Relaxed structures from a DFT study of a free-standing (111) film of 5 cation layers cut from cubic P-43m ZrO2; in-plane lattice relaxed, with areas as cut, bare

They can include metastable forms, forms that only their symmetry keeps from distorting, and reference structures, such as a clean host or a free molecule. Many lattices were held, and may come from another functional. Learned potentials proposed many of the starting structures, and made any amorphous part.

A film (40 O and 20 Zr atoms), relaxed in r2SCAN+rVV10 with its symmetry held with the lattice free:
60
Lattice="7.031 0 0 3.5155 6.089 0 0 0 27.9" pbc="T T F"
O 1.662 0.96 7.012
O 5.369 0.96 7.012
O 3.515 4.17 7.012
O 7.031 4.059 7.144
Zr 3.516 2.03 7.85
Zr 7.031 2.019 7.879
Zr 5.264 5.08 7.879
Zr 8.798 5.08 7.879
O 3.516 0.127 8.617
O 1.868 2.981 8.617
O 5.163 2.981 8.617
O 0 0 8.759
O 7.031 2.182 10.035
O 5.405 4.998 10.035
O 8.657 4.998 10.035
O 3.516 2.03 10.274
Zr 0 0 10.819
Zr 3.516 0.01 10.888
Zr 1.766 3.04 10.888
Zr 5.265 3.04 10.888
O 1.632 0.942 11.606
O 5.399 0.942 11.606
O 3.516 4.204 11.606
O 7.031 4.059 11.78
O 3.516 0.176 13.074
O 1.91 2.956 13.074
O 5.121 2.956 13.074
O 0 0 13.373
Zr 7.031 4.059 13.847
Zr 1.753 1.012 13.944
Zr 5.278 1.012 13.944
Zr 3.516 4.064 13.944
O 7.031 2.188 14.65
O 5.41 4.995 14.65
O 8.652 4.995 14.65
O 3.516 2.03 14.85
O 1.616 0.933 16.121
O 5.415 0.933 16.121
O 3.516 4.223 16.121
O 7.031 4.059 16.432
Zr 3.516 2.03 16.93
Zr 7.031 2.027 16.984
Zr 5.271 5.075 16.984
Zr 8.791 5.075 16.984
O 3.516 0.144 17.712
O 1.883 2.972 17.712
O 5.148 2.972 17.712
O 0 0 17.885
O 7.031 2.17 19.125
O 5.394 5.004 19.125
O 8.668 5.004 19.125
O 3.516 2.03 19.376
Zr 0 0 19.994
Zr 5.287 3.052 19.953
Zr 8.775 3.052 19.953
Zr 7.031 6.074 19.953
O 1.671 0.965 20.76
O 5.36 0.965 20.76
O 3.516 4.159 20.76
O 7.031 4.059 20.888
